Relaxed structures from a DFT study of interstitial Cu at the I2 stacking fault on (0001) in CdS (P63mc)

They can include metastable forms and reference structures, such as a clean host or a free molecule. Learned potentials proposed many of the starting structures, and made any amorphous part.

A guest at one site (Cd96CuS96, charge +1), relaxed in r2SCAN:
193
Lattice="12.4917 -7.2121 0 0 14.4242 0 -2.082 -1.202 27.0713" pbc="T T T"
S 6.251 -3.559 2.523
S 10.448 -3.635 2.523
S -0.068 -0.039 2.5
S 8.395 -0.039 2.5
S 4.164 0.094 2.513
Cu 4.163 2.404 2.477
S 2.163 3.559 2.513
S 6.164 3.559 2.513
S 10.371 3.577 2.523
S 0.044 7.193 2.523
S 8.284 7.193 2.523
S 4.164 7.29 2.5
S 2.076 10.865 2.523
Cd 10.363 -6.033 3.376
Cd 4.164 -2.41 3.39
Cd 8.371 -2.433 3.376
Cd 10.456 1.179 3.376
Cd -0.005 4.811 3.39
Cd 8.333 4.811 3.39
Cd 2.078 8.466 3.376
Cd 6.249 8.466 3.376
Cd -0.043 11.991 3.376
Cd 1.911 1.103 3.477
Cd 6.416 1.104 3.477
Cd 4.164 5.005 3.477
S 10.402 -6.018 5.915
S 4.164 -2.392 5.917
S 8.338 -2.406 5.915
S 10.417 1.194 5.915
S 0.01 4.802 5.917
S 8.317 4.802 5.917
S 2.085 8.424 5.915
S 6.242 8.424 5.915
S -0.01 12.018 5.915
S 2.065 1.192 5.973
S 6.262 1.192 5.973
S 4.164 4.827 5.973
Cd 6.253 -3.598 6.767
Cd 10.412 -3.616 6.768
Cd -0.033 -0.019 6.8
Cd 4.164 -0.007 6.794
Cd 8.36 -0.019 6.8
Cd 2.076 3.609 6.794
Cd 6.252 3.609 6.794
Cd 10.407 3.596 6.767
Cd 0.01 7.214 6.767
Cd 4.164 7.25 6.8
Cd 8.317 7.214 6.767
Cd 2.074 10.826 6.768
S 6.246 -3.602 9.304
S 10.413 -3.608 9.305
S -0.007 -0.004 9.329
S 4.164 0.001 9.323
S 8.334 -0.004 9.329
S 2.082 3.605 9.323
S 6.245 3.605 9.324
S 10.407 3.604 9.305
S 0.003 7.21 9.305
S 4.164 7.219 9.329
S 8.324 7.21 9.304
S 2.081 10.822 9.305
Cd 10.401 -6.009 10.157
Cd 4.164 -2.408 10.157
Cd 8.331 -2.412 10.157
Cd 2.078 1.2 10.162
Cd 6.249 1.2 10.162
Cd 10.418 1.203 10.156
Cd -0.003 4.81 10.157
Cd 4.164 4.812 10.161
Cd 8.331 4.81 10.157
Cd 2.076 8.421 10.157
Cd 6.251 8.421 10.156
Cd -0.003 12.012 10.157
S 10.408 -6.009 12.697
S 4.163 -2.406 12.696
S 8.328 -2.406 12.696
S 2.081 1.201 12.7
S 6.246 1.201 12.7
S 10.412 1.203 12.696
S -0.002 4.808 12.696
S 4.164 4.808 12.7
S 8.329 4.809 12.696
S 2.08 8.415 12.696
S 6.247 8.415 12.696
S 0 12.018 12.697
Cd 8.328 -4.808 13.539
Cd 2.081 -1.204 13.535
Cd 6.246 -1.204 13.535
Cd 10.408 -1.202 13.534
Cd -0.002 2.404 13.535
Cd 4.163 2.404 13.537
Cd 8.329 2.404 13.534
Cd 2.08 6.011 13.534
Cd 6.247 6.011 13.534
Cd 10.411 6.011 13.535
Cd 0 9.616 13.539
Cd 4.164 9.614 13.534
S 8.328 -4.808 16.083
S 2.082 -1.202 16.08
S 6.245 -1.203 16.08
S 10.409 -1.202 16.079
S 0 2.404 16.08
S 4.163 2.404 16.082
S 8.328 2.404 16.079
S 2.081 6.01 16.08
S 6.246 6.01 16.079
S 10.41 6.01 16.08
S 0 9.616 16.083
S 4.164 9.616 16.079
Cd 6.245 -3.606 16.912
Cd 10.41 -3.605 16.912
Cd 0 0 16.914
Cd 4.164 -0.001 16.914
Cd 8.327 0 16.911
Cd 2.081 3.606 16.914
Cd 6.246 3.606 16.911
Cd 10.409 3.607 16.912
Cd -0.001 7.211 16.912
Cd 4.164 7.212 16.911
Cd 8.328 7.211 16.913
Cd 2.083 10.818 16.912
S 6.246 -3.607 19.462
S 10.41 -3.606 19.461
S -0.001 0 19.464
S 4.164 -0.001 19.464
S 8.328 0 19.461
S 2.082 3.606 19.464
S 6.246 3.606 19.46
S 10.409 3.606 19.462
S -0.001 7.212 19.462
S 4.164 7.212 19.461
S 8.327 7.211 19.462
S 2.082 10.818 19.461
Cd 8.328 -4.809 20.282
Cd 2.082 -1.203 20.283
Cd 6.247 -1.203 20.283
Cd 10.41 -1.202 20.283
Cd -0.001 2.404 20.283
Cd 4.165 2.404 20.282
Cd 8.327 2.403 20.282
Cd 2.082 6.012 20.283
Cd 6.245 6.009 20.282
Cd 10.408 6.009 20.283
Cd 0 9.617 20.282
Cd 4.164 9.616 20.283
S 8.33 -4.81 22.837
S 2.082 -1.203 22.84
S 6.251 -1.205 22.838
S 10.412 -1.204 22.837
S -0.001 2.404 22.84
S 4.165 2.405 22.839
S 8.325 2.402 22.837
S 2.082 6.016 22.838
S 6.243 6.008 22.837
S 10.405 6.007 22.838
S 0 9.619 22.837
S 4.164 9.619 22.837
Cd -0.004 -0.002 23.642
Cd 4.168 -0.002 23.642
Cd 2.082 3.611 23.642
Cd 6.248 -3.61 23.653
Cd 10.408 -3.605 23.655
Cd 8.332 -0.001 23.653
Cd 6.247 3.607 23.655
Cd 10.407 3.602 23.653
Cd -0.002 7.216 23.653
Cd 4.166 7.216 23.653
Cd 8.323 7.212 23.653
Cd 2.082 10.817 23.655
S 6.253 -3.613 26.212
S 10.408 -3.605 26.219
S -0.007 -0.004 26.207
S 4.171 -0.004 26.206
S 8.337 -0.003 26.212
S 2.082 3.614 26.206
S 6.248 3.607 26.219
S 10.403 3.599 26.212
S -0.002 7.221 26.212
S 4.166 7.221 26.212
S 8.318 7.209 26.212
S 2.082 10.816 26.219
Cd 4.169 -4.803 27.035
Cd 8.329 -4.816 27.035
Cd 2.082 -1.206 26.99
Cd 6.255 -1.208 27.008
Cd -0.004 2.406 26.991
Cd 4.167 2.406 26.99
Cd 8.326 2.396 27.035
Cd -2.075 6.012 27.035
Cd 2.082 6.021 27.008
Cd 6.238 6.012 27.035
Cd 10.4 6.005 27.008
Cd -0.006 9.621 27.035

A guest at one site (Cd96CuS96, charge +1), relaxed in r2SCAN:
193
Lattice="12.4917 -7.2121 0 0 14.4242 0 -2.082 -1.202 27.0713" pbc="T T T"
Cd 10.352 -3.588 0.02
Cd 4.172 0.01 0.003
Cd 8.323 0.002 0.008
Cd 12.447 0.041 0.02
Cd 6.242 3.594 0.003
Cd 8.316 7.217 0.005
Cd 2.072 10.825 0.005
Cd 1.894 3.714 0.323
S 6.237 -3.61 2.536
S 0.01 0.015 2.503
S 4.16 0.003 2.539
S 8.325 0.002 2.548
S 6.242 3.608 2.54
S 10.409 3.616 2.536
S 4.156 7.196 2.504
S 8.329 7.216 2.543
S 2.079 10.816 2.543
S 10.402 -3.603 2.557
S -0.007 7.217 2.557
S 2.066 3.616 2.75
Cd 10.415 -6.013 3.387
Cd 4.161 -2.406 3.384
Cd 8.31 -2.404 3.392
Cd 2.081 1.146 3.441
Cd 6.244 1.203 3.394
Cd 10.401 1.217 3.392
Cd 4.212 4.837 3.441
Cd 8.329 4.812 3.385
Cd 2.087 8.411 3.387
Cd 6.235 8.409 3.371
Cd -0.001 12.032 3.372
Cd -0.07 4.848 3.471
S 10.412 -6.012 5.927
S 4.162 -2.402 5.925
S 8.322 -2.405 5.932
S 6.244 1.203 5.932
S 10.407 1.207 5.932
S 8.326 4.809 5.925
S 2.085 8.413 5.927
S 6.241 8.412 5.914
S -0.001 12.027 5.915
S 2.08 1.192 5.968
S -0.016 4.817 5.992
S 4.172 4.814 5.968
Cd 6.24 -3.61 6.764
Cd 10.389 -3.617 6.792
Cd -0.011 -0.007 6.792
Cd 4.173 -0.007 6.787
Cd 8.327 0 6.77
Cd 2.081 3.606 6.781
Cd 6.257 3.602 6.786
Cd 10.411 3.613 6.765
Cd -0.002 7.234 6.791
Cd 4.166 7.226 6.789
Cd 8.324 7.214 6.762
Cd 2.078 10.822 6.761
S 6.246 -3.608 9.308
S 10.408 -3.612 9.331
S 0 -0.003 9.33
S 4.167 -0.002 9.327
S 8.33 -0.002 9.314
S 2.085 3.604 9.325
S 6.253 3.604 9.326
S 10.414 3.605 9.309
S 0.004 7.214 9.33
S 4.169 7.215 9.327
S 8.332 7.212 9.308
S 2.082 10.816 9.306
Cd 4.164 -2.41 10.145
Cd 8.324 -2.405 10.148
Cd 10.409 1.203 10.148
Cd 4.168 4.807 10.149
Cd 8.337 4.81 10.146
Cd 6.255 8.416 10.149
Cd 10.408 -6.015 10.162
Cd 2.084 1.2 10.156
Cd 6.251 1.199 10.153
Cd 0.001 4.806 10.152
Cd 2.086 8.418 10.154
Cd 0.003 12.014 10.15
S 10.419 -6.014 12.71
S 4.167 -2.408 12.694
S 8.332 -2.407 12.696
S 2.086 1.199 12.706
S 6.249 1.199 12.7
S 10.415 1.195 12.696
S 0.006 4.801 12.704
S 4.171 4.806 12.698
S 8.34 4.805 12.694
S 2.091 8.409 12.701
S 6.259 8.413 12.696
S 0.006 12.014 12.698
Cd 8.338 -4.807 13.532
Cd 2.087 -1.207 13.527
Cd 6.25 -1.206 13.521
Cd 10.414 -1.209 13.527
Cd 0.008 2.401 13.543
Cd 4.169 2.403 13.528
Cd 8.334 2.4 13.519
Cd 2.088 6.004 13.529
Cd 6.256 6.007 13.516
Cd 10.419 6.005 13.532
Cd 0.006 9.609 13.519
Cd 4.175 9.613 13.52
S 8.344 -4.808 16.085
S 2.09 -1.21 16.082
S 6.257 -1.21 16.073
S 10.417 -1.216 16.082
S 0.014 2.396 16.103
S 4.174 2.401 16.083
S 8.339 2.393 16.072
S 2.091 6.004 16.085
S 6.258 6.005 16.069
S 10.42 6.005 16.087
S 0.01 9.608 16.071
S 4.18 9.612 16.072
Cd 6.258 -3.61 16.905
Cd 10.422 -3.612 16.924
Cd 0.011 -0.013 16.914
Cd 4.177 -0.008 16.89
Cd 8.337 -0.008 16.902
Cd 2.098 3.604 16.914
Cd 6.263 3.603 16.892
Cd 10.419 3.594 16.894
Cd 0.004 7.207 16.897
Cd 4.178 7.209 16.892
Cd 8.333 7.21 16.897
Cd 2.094 10.804 16.892
S 4.182 -0.011 19.446
S 6.276 3.605 19.448
S 10.421 3.589 19.449
S 4.185 7.21 19.447
S 2.098 10.793 19.447
S 6.264 -3.611 19.46
S 10.436 -3.621 19.491
S 0.013 -0.029 19.484
S 8.341 -0.014 19.458
S 2.113 3.61 19.484
S -0.003 7.209 19.453
S 8.329 7.216 19.454
Cd 0.038 2.383 20.22
Cd 2.092 6.037 20.249
Cd 10.391 5.988 20.249
Cd 8.337 -4.813 20.292
Cd 2.118 -1.234 20.253
Cd 6.261 -1.21 20.284
Cd 10.418 -1.207 20.292
Cd 4.209 2.389 20.253
Cd 8.344 2.388 20.279
Cd 6.256 6.003 20.28
Cd 0.011 9.611 20.279
Cd 4.185 9.609 20.279
S 8.337 -4.8 22.848
S 2.123 -1.241 22.815
S 6.245 -1.202 22.837
S 10.407 -1.215 22.849
S 4.218 2.389 22.815
S 8.335 2.383 22.833
S 6.243 6.003 22.835
S 10.335 5.969 22.816
S 2.08 6.094 22.816
S 0.005 9.622 22.835
S 4.186 9.62 22.833
S 0.025 2.389 22.877
Cd -0.033 -0.191 23.519
Cd 2.23 3.729 23.52
Cd 6.253 -3.595 23.68
Cd 10.401 -3.601 23.695
Cd 4.173 -0.005 23.683
Cd 8.322 -0.012 23.681
Cd 6.285 3.608 23.68
Cd 10.406 3.567 23.68
Cd -0.035 7.231 23.683
Cd 4.195 7.234 23.68
Cd 8.294 7.233 23.683
Cd 2.1 10.783 23.68
Cu 0.751 1.968 24.997
S 6.208 -3.6 26.227
S 4.161 0.002 26.222
S 8.303 0.029 26.228
S 0.042 0.106 26.187
S 2.011 3.515 26.187
S 6.221 3.617 26.225
S 10.414 3.639 26.225
S -0.031 7.215 26.226
S 4.136 7.192 26.225
S 8.309 7.237 26.226
S 2.06 10.835 26.225
S 10.359 -3.577 26.256
Cd 10.395 -8.375 27.03
Cd 2.041 6.002 27.031
Cd 8.319 2.436 27.066
Cd 4.131 9.608 27.066

A guest at one site (Cd96CuS96, charge +1), relaxed in r2SCAN:
193
Lattice="12.4917 -7.2121 0 0 14.4242 0 -2.082 -1.202 27.0713" pbc="T T T"
Cd 10.401 -3.608 0.008
Cd 4.164 -0.005 0.013
Cd 8.331 -0.002 0.009
Cd 12.488 0.008 0.008
Cd 2.078 3.608 0.013
Cd 6.249 3.608 0.013
Cd 10.419 3.604 0.008
Cd 4.164 7.215 0.009
Cd 8.331 7.22 0.008
Cd 12.488 7.21 0.009
Cd 2.076 10.811 0.008
Cd 6.251 10.811 0.008
S 6.247 -3.608 2.547
S 10.408 -3.607 2.546
S -0.001 -0.001 2.547
S 8.329 -0.001 2.547
S 10.412 3.605 2.547
S -0.001 7.214 2.547
S 4.164 7.213 2.547
S 8.329 7.214 2.547
S 2.08 10.816 2.546
S 4.164 -0.001 2.551
S 2.081 3.606 2.551
S 6.246 3.606 2.55
Cd 10.41 -6.01 3.386
Cd 4.164 -2.407 3.382
Cd 8.327 -2.405 3.385
Cd 2.081 1.201 3.385
Cd 6.247 1.201 3.384
Cd 10.41 1.202 3.386
Cd -0.003 4.809 3.382
Cd 4.164 4.809 3.384
Cd 8.33 4.809 3.381
Cd 2.082 8.413 3.385
Cd 6.246 8.413 3.386
Cd 0.001 12.02 3.386
S 10.411 -6.01 5.929
S 4.163 -2.405 5.926
S 8.328 -2.405 5.928
S 2.082 1.201 5.929
S 6.246 1.201 5.928
S 10.409 1.202 5.929
S -0.001 4.807 5.926
S 4.164 4.807 5.928
S 8.328 4.808 5.925
S 2.082 8.414 5.928
S 6.246 8.413 5.929
S 0.001 12.02 5.929
Cd 6.245 -3.606 6.756
Cd 10.41 -3.606 6.758
Cd 0 0 6.759
Cd 4.164 -0.002 6.757
Cd 8.327 -0.001 6.756
Cd 2.081 3.606 6.757
Cd 6.246 3.606 6.757
Cd 10.409 3.606 6.756
Cd 0 7.211 6.756
Cd 4.163 7.211 6.756
Cd 8.328 7.211 6.756
Cd 2.083 10.818 6.758
S 6.246 -3.606 9.305
S 10.41 -3.607 9.308
S 0 -0.001 9.308
S 4.164 -0.001 9.307
S 8.328 -0.001 9.305
S 2.082 3.606 9.307
S 6.246 3.605 9.306
S 10.409 3.606 9.305
S 0.001 7.212 9.305
S 4.163 7.212 9.305
S 8.328 7.211 9.305
S 2.082 10.818 9.308
Cd 10.408 -6.011 10.126
Cd 4.165 -2.405 10.126
Cd 8.328 -2.405 10.126
Cd 2.082 1.202 10.125
Cd 6.247 1.201 10.126
Cd 10.41 1.202 10.121
Cd 0 4.809 10.126
Cd 4.164 4.809 10.126
Cd 8.328 4.807 10.126
Cd 2.082 8.414 10.126
Cd 6.246 8.414 10.121
Cd -0.001 12.019 10.126
S 10.407 -6.012 12.683
S 4.166 -2.406 12.683
S 8.327 -2.404 12.682
S 2.082 1.202 12.683
S 6.249 1.201 12.683
S 10.41 1.202 12.676
S 0 4.811 12.683
S 4.164 4.811 12.683
S 8.328 4.808 12.682
S 2.082 8.413 12.682
S 6.246 8.414 12.676
S -0.003 12.018 12.683
Cd 8.324 -4.808 13.499
Cd 2.082 -1.206 13.489
Cd 6.247 -1.203 13.502
Cd 10.408 -1.199 13.499
Cd -0.003 2.405 13.489
Cd 4.167 2.406 13.489
Cd 8.332 2.404 13.499
Cd 2.082 6.011 13.502
Cd 6.248 6.013 13.499
Cd 10.408 6.009 13.502
Cd -0.002 9.612 13.499
Cd 4.166 9.612 13.499
S 8.319 -4.806 16.059
S 2.082 -1.21 16.054
S 6.247 -1.203 16.066
S 10.403 -1.196 16.059
S -0.006 2.407 16.054
S 4.17 2.407 16.054
S 8.337 2.406 16.059
S 2.082 6.012 16.067
S 6.252 6.016 16.059
S 10.408 6.009 16.067
S -0.003 9.607 16.059
S 4.166 9.607 16.059
Cd -0.004 -0.003 16.843
Cd 4.168 -0.003 16.844
Cd 2.082 3.61 16.844
Cd 6.238 -3.609 16.886
Cd 10.401 -3.601 16.859
Cd 8.326 0.007 16.886
Cd 6.255 3.611 16.859
Cd 10.417 3.603 16.886
Cd -0.006 7.207 16.886
Cd 4.169 7.207 16.886
Cd 8.329 7.219 16.886
Cd 2.082 10.807 16.859
S 6.202 -3.588 19.445
S 10.342 -3.567 19.422
S 0.081 0.046 19.437
S 4.082 0.046 19.437
S 8.29 0.028 19.445
Cu 2.082 1.201 19.401
S 2.082 3.511 19.437
S 6.313 3.645 19.422
S 10.453 3.624 19.445
S -0.006 7.164 19.445
S 4.169 7.164 19.445
S 8.366 7.24 19.445
S 2.082 10.739 19.422
Cd 8.281 -4.786 20.298
Cd 6.251 -1.206 20.312
Cd 10.366 -1.173 20.298
Cd 8.374 2.427 20.298
Cd 2.082 6.015 20.312
Cd 6.289 6.039 20.298
Cd 10.404 6.006 20.312
Cd -0.004 9.563 20.298
Cd 4.167 9.563 20.298
Cd 2.082 -1.4 20.4
Cd -0.172 2.502 20.4
Cd 4.335 2.502 20.4
S 8.321 -4.801 22.837
S 6.236 -1.197 22.839
S 10.399 -1.2 22.837
S 8.335 2.411 22.837
S 2.082 5.998 22.839
S 6.256 6.012 22.837
S 10.42 6.015 22.839
S 0.003 9.606 22.837
S 4.161 9.606 22.837
S 2.082 -1.222 22.895
S -0.017 2.413 22.895
S 4.18 2.413 22.895
Cd 6.235 -3.609 23.689
Cd 10.377 -3.588 23.722
Cd -0.006 -0.004 23.715
Cd 4.17 -0.004 23.715
Cd 8.325 0.01 23.689
Cd 2.082 3.613 23.715
Cd 6.279 3.625 23.722
Cd 10.42 3.603 23.689
Cd -0.008 7.204 23.689
Cd 4.171 7.204 23.689
Cd 8.331 7.222 23.689
Cd 2.082 10.78 23.722
S 6.242 -3.605 26.226
S 10.403 -3.603 26.25
S 0 0 26.245
S 4.163 0 26.245
S 8.324 0.002 26.226
S 2.082 3.605 26.245
S 6.252 3.609 26.25
S 10.413 3.607 26.226
S 0 7.208 26.226
S 4.164 7.208 26.226
S 8.331 7.214 26.226
S 2.082 10.81 26.25

A guest at one site (Cd96CuS96, charge +1), relaxed in r2SCAN:
193
Lattice="12.4917 -7.2121 0 0 14.4242 0 -2.082 -1.202 27.0713" pbc="T T T"
Cd 4.163 0.01 0.007
S 6.238 -3.589 2.548
S 10.409 -3.592 2.533
S 8.323 0.015 2.549
S 2.08 3.615 2.549
S 6.246 3.615 2.549
S 10.409 3.62 2.532
S 0.002 7.228 2.535
S 4.163 7.227 2.534
S 8.325 7.228 2.534
S 2.089 10.834 2.548
S 0.003 0.015 2.551
S 4.163 0.016 2.564
Cd 10.405 -5.995 3.353
Cd 4.163 -2.388 3.387
Cd 8.328 -2.395 3.354
Cd 2.08 1.217 3.381
Cd 6.247 1.217 3.381
Cd 10.412 1.217 3.352
Cd -0.005 4.825 3.354
Cd 4.163 4.826 3.352
Cd 8.331 4.825 3.353
Cd 2.083 8.427 3.36
Cd 6.243 8.427 3.358
Cd -0.002 12.029 3.354
S 10.402 -5.99 5.909
S 8.328 -2.399 5.91
S 10.416 1.222 5.908
S -0.011 4.832 5.91
S 4.163 4.832 5.909
S 8.337 4.832 5.91
S 2.086 8.429 5.915
S 6.241 8.429 5.914
S -0.002 12.025 5.91
S 4.163 -2.378 5.955
S 2.073 1.223 5.952
S 6.253 1.223 5.952
Cd 6.253 -3.598 6.74
Cd 10.411 -3.592 6.74
Cd -0.025 0 6.714
Cd 4.163 0.031 6.715
Cd 8.351 0 6.714
Cd 2.076 3.649 6.718
Cd 6.251 3.649 6.717
Cd 10.407 3.62 6.74
Cd 0.003 7.234 6.735
Cd 4.163 7.232 6.747
Cd 8.323 7.234 6.735
Cd 2.073 10.827 6.74
S 6.255 -3.605 9.296
S 10.416 -3.598 9.296
S -0.052 -0.024 9.277
S 8.378 -0.024 9.278
S 10.402 3.614 9.296
S 2.074 3.659 9.281
S 6.252 3.659 9.28
S 0.007 7.233 9.292
S 4.163 7.221 9.302
S 8.319 7.233 9.291
S 2.071 10.819 9.296
S 4.163 0.01 9.383
Cd 1.938 1.273 10.012
Cd 6.388 1.273 10.012
Cd 10.386 -5.992 10.131
Cd 4.163 -2.465 10.124
Cd 8.331 -2.42 10.142
Cd 10.432 1.22 10.131
Cd -0.019 4.843 10.126
Cd 4.163 4.824 10.139
Cd 8.345 4.843 10.126
Cd 2.087 8.417 10.137
Cd 6.24 8.417 10.137
Cd -0.005 12.004 10.142
Cu 4.163 0.64 11.616
S 10.436 -6.017 12.68
S 4.163 -2.39 12.683
S 8.348 -2.411 12.687
S 2.15 1.17 12.654
S 6.176 1.169 12.654
S 10.382 1.195 12.681
S 0.019 4.816 12.676
S 8.307 4.815 12.676
S 4.163 4.865 12.688
S 2.072 8.441 12.686
S 6.254 8.44 12.686
S -0.021 12.013 12.686
Cd 8.351 -4.815 13.537
Cd 10.423 -1.206 13.539
Cd -0.012 2.434 13.53
Cd 8.338 2.434 13.53
Cd 10.395 6.006 13.539
Cd 2.071 6.052 13.546
Cd 6.255 6.052 13.547
Cd -0.025 9.61 13.536
Cd 4.163 9.617 13.541
Cd 2.05 -1.254 13.564
Cd 6.277 -1.254 13.565
Cd 4.163 2.558 13.66
S 8.337 -4.81 16.076
S 2.076 -1.207 16.088
S 6.25 -1.207 16.089
S 10.418 -1.208 16.077
S 0.019 2.392 16.06
S 4.163 2.405 16.143
S 8.307 2.392 16.061
S 2.082 6.015 16.083
S 6.244 6.015 16.084
S 10.4 6.004 16.077
S -0.011 9.614 16.076
S 4.163 9.62 16.08
Cd 6.253 -3.618 16.932
Cd 10.423 -3.615 16.921
Cd -0.013 -0.01 16.931
Cd 4.163 -0.025 16.939
Cd 8.339 -0.01 16.932
Cd 10.395 3.598 16.92
Cd -0.001 7.215 16.935
Cd 4.163 7.219 16.935
Cd 8.327 7.215 16.935
Cd 2.073 10.806 16.932
Cd 2.065 3.624 16.954
Cd 6.261 3.624 16.954
S 6.247 -3.605 19.47
S 10.414 -3.606 19.46
S -0.003 0.002 19.467
S 4.163 0 19.474
S 8.328 0.003 19.468
S 2.077 3.611 19.485
S 6.249 3.611 19.485
S 10.404 3.606 19.46
S -0.001 7.216 19.472
S 4.163 7.216 19.473
S 8.328 7.216 19.472
S 2.079 10.82 19.469
Cd 8.331 -4.804 20.31
Cd 2.078 -1.201 20.311
Cd 6.247 -1.201 20.311
Cd 10.41 -1.204 20.307
Cd -0.005 2.403 20.319
Cd 4.162 2.405 20.312
Cd 8.331 2.403 20.319
Cd 2.081 6.018 20.318
Cd 6.245 6.019 20.317
Cd 10.408 6.009 20.308
Cd -0.005 9.621 20.308
Cd 4.163 9.621 20.311
S 8.327 -4.8 22.853
S 2.08 -1.195 22.854
S 6.244 -1.196 22.853
S 10.409 -1.197 22.85
S -0.001 2.407 22.859
S 4.162 2.408 22.855
S 8.329 2.41 22.86
S 2.081 6.016 22.859
S 6.245 6.018 22.858
S 10.411 6.015 22.851
S -0.001 9.625 22.851
S 4.162 9.625 22.854
Cd 6.245 -3.599 23.688
Cd 10.409 -3.6 23.688
Cd -0.001 0.003 23.693
Cd 4.162 0.005 23.691
Cd 8.327 0.003 23.686
Cd 2.081 3.611 23.69
Cd 6.243 3.612 23.686
Cd 10.411 3.614 23.691
Cd -0.003 7.221 23.684
Cd 4.163 7.222 23.687
Cd 8.33 7.219 23.685
Cd 2.08 10.826 23.69
S 6.242 -3.595 26.236
S 10.412 -3.597 26.235
S 0.002 0.008 26.241
S 4.16 0.008 26.24
S 8.324 0.007 26.234
S 2.081 3.613 26.238
S 6.242 3.615 26.233
S 10.412 3.617 26.239
S -0.001 7.226 26.232
S 4.163 7.226 26.234
S 8.331 7.22 26.233
S 2.081 10.833 26.238
Cd 4.16 -4.796 27.065
Cd 8.327 -4.798 27.052
Cd -2.081 -1.191 27.068
Cd 6.243 -1.192 27.066
Cd -0.001 2.412 27.066
Cd 4.163 2.411 27.066
Cd 8.327 2.414 27.052
Cd -2.082 6.021 27.055
Cd 2.08 6.021 27.053
Cd 6.245 6.021 27.053
Cd 0.003 9.627 27.066
